Relaxed structures: GaAs0.5P0.5/AlAs0.375P0.625 on Al0.8125Ga0.1875As(001)

Each layer is strained to the substrate's lattice, and an alloy is one quasirandom cell.

Bulk GaAs0.5P0.5, strained in its (001) plane (GaAs0.5P0.5), relaxed in r2SCAN+rVV10:
{"group": "C2", "cell": {"a": 11.326, "b": 11.326, "c": 10.865, "beta": 90.0}, "sites": [["As", "4c", 0.125, 0.8732, 0.8731], ["As", "4c", 0.1251, 0.3767, 0.8726], ["As", "4c", 0.1266, 0.125, 0.6229], ["As", "4c", 0.1269, 0.125, 0.1272], ["Ga", "2a", 0, 0.2502, 0], ["Ga", "2a", 0, 0.7435, 0], ["Ga", "2b", 0, 0.2566, 0.5], ["Ga", "2b", 0, 0.7496, 0.5], ["Ga", "4c", 0.0029, 0.5034, 0.2545], ["Ga", "4c", 0.0033, 0.9965, 0.2544], ["Ga", "4c", 0.2434, 0.75, 0.2504], ["Ga", "4c", 0.2464, 0.5032, 0.0042], ["Ga", "4c", 0.2467, 0.497, 0.5038], ["Ga", "4c", 0.2497, 0.7501, 0.7414], ["P", "4c", 0.123, 0.625, 0.1274], ["P", "4c", 0.1233, 0.625, 0.6227], ["P", "4c", 0.125, 0.3769, 0.3771], ["P", "4c", 0.1251, 0.8732, 0.3775]]}

Bulk AlAs0.375P0.625, strained in its (001) plane (AlAs0.375P0.625), relaxed in r2SCAN+rVV10:
{"group": "Pm", "cell": {"a": 8.009, "b": 8.009, "c": 10.816, "beta": 90.0}, "sites": [["Al", "1a", 0.2439, 0, 0.8103], ["Al", "1a", 0.2498, 0, 0.3126], ["Al", "1a", 0.7504, 0, 0.3061], ["Al", "1a", 0.7559, 0, 0.8085], ["Al", "1b", 0.2439, 0.5, 0.3168], ["Al", "1b", 0.2496, 0.5, 0.8143], ["Al", "1b", 0.7504, 0.5, 0.8125], ["Al", "1b", 0.756, 0.5, 0.3102], ["Al", "2c", 0.5006, 0.2504, 0.5702], ["Al", "2c", 0.5057, 0.2561, 0.0611], ["Al", "2c", 0.9945, 0.2504, 0.057], ["Al", "2c", 0.9992, 0.256, 0.5661], ["As", "1a", 0.5016, 0, 0.9352], ["As", "1a", 0.5021, 0, 0.4398], ["As", "1a", 0.998, 0, 0.44], ["As", "1b", 0.502, 0.5, 0.4395], ["As", "2c", 0.2483, 0.2519, 0.1849], ["P", "1a", 0.9982, 0, 0.9354], ["P", "1b", 0.5018, 0.5, 0.9349], ["P", "1b", 0.998, 0.5, 0.4398], ["P", "1b", 0.9983, 0.5, 0.9352], ["P", "2c", 0.2481, 0.2518, 0.69], ["P", "2c", 0.7518, 0.2518, 0.6897], ["P", "2c", 0.7519, 0.2518, 0.1854]]}

A superlattice of the two layers (24 Al, 25 As, 24 Ga and 23 P atoms), relaxed in r2SCAN:
96
Lattice="8.0087 0 0 0 8.0087 0 0 0 32.5246" pbc="T T T"
Ga 3.973 4.008 0.694
Ga 0.032 4.055 0.687
Ga 4.012 8.007 0.66
Ga 8.002 7.956 0.653
P 2.004 4.02 2.027
As 2.004 7.995 2.047
As 6.005 4.019 2.066
As 6.005 7.993 2.067
Ga 6.013 2.003 3.436
Ga 1.997 2.059 3.372
Ga 2.045 5.952 3.418
Ga 5.96 6.004 3.482
As 0.02 2.019 4.812
As 3.985 2.017 4.797
As 0.017 5.991 4.809
P 3.984 5.989 4.796
Ga 3.95 7.956 6.129
Ga 0.003 4.008 6.23
Ga 3.999 4.055 6.177
Ga 0.056 8.006 6.183
P 2.018 4.018 7.507
P 5.99 4.019 7.507
P 2.02 7.994 7.508
As 5.991 7.996 7.506
Ga 2.054 2.005 8.787
Ga 5.953 2.056 8.837
Ga 2.006 6.003 8.832
Ga 6.003 5.955 8.88
As 0.018 2.017 10.163
P 3.985 2.018 10.161
P 0.018 5.99 10.16
P 3.986 5.992 10.16
Ga 3.997 8.007 11.437
Ga 3.947 4.008 11.487
Ga 0.06 4.057 11.537
Ga 0.007 7.955 11.487
As 5.991 4.019 12.844
As 5.989 7.994 12.845
P 2.021 4.021 12.886
As 2.02 7.995 12.872
Ga 2.011 2.047 14.214
Ga 5.999 2.005 14.213
Ga 2.06 5.965 14.26
Ga 5.951 6.003 14.259
As 4.014 2.009 15.633
As 8 2.009 15.609
P 4.015 5.999 15.631
As 8 6 15.607
Al 7.961 4.008 17.007
Al 4.052 4.054 16.993
Al 4.043 7.959 16.979
Al 7.97 8.006 16.993
As 2.003 4.019 18.348
As 2.003 7.994 18.346
P 6.006 7.994 18.339
P 6.005 4.019 18.358
Al 6.001 1.999 19.647
Al 2.008 2.002 19.718
Al 6.045 6.01 19.691
Al 1.961 6.007 19.762
As 4.022 2.001 21.092
As 7.992 2.001 21.077
As 4.02 6.008 21.089
P 7.991 6.008 21.076
Al 8.002 4.052 22.434
Al 8.003 7.961 22.436
Al 4.01 4.008 22.487
Al 4.01 8.005 22.489
P 1.986 4.018 23.77
P 6.023 4.018 23.767
P 1.986 7.995 23.77
P 6.023 7.994 23.767
Al 6.054 2.002 25.041
Al 1.953 2.001 25.062
Al 1.998 6.007 25.104
Al 6.011 6.007 25.084
As 4.018 2.001 26.404
P 7.993 2.001 26.403
P 4.02 6.008 26.401
P 7.994 6.008 26.401
Al 7.964 4.007 27.704
Al 7.961 8.005 27.71
Al 4.051 4.053 27.753
Al 4.054 7.96 27.759
As 1.985 4.019 29.078
P 6.026 4.019 29.085
As 1.985 7.993 29.08
P 6.026 7.994 29.102
Al 1.992 2.002 30.449
Al 6.017 2.011 30.389
Al 6.063 5.997 30.433
Al 1.946 6.006 30.493
As 4.016 2.012 31.801
As 7.997 2.009 31.831
As 4.015 5.998 31.798
P 7.998 5.997 31.827
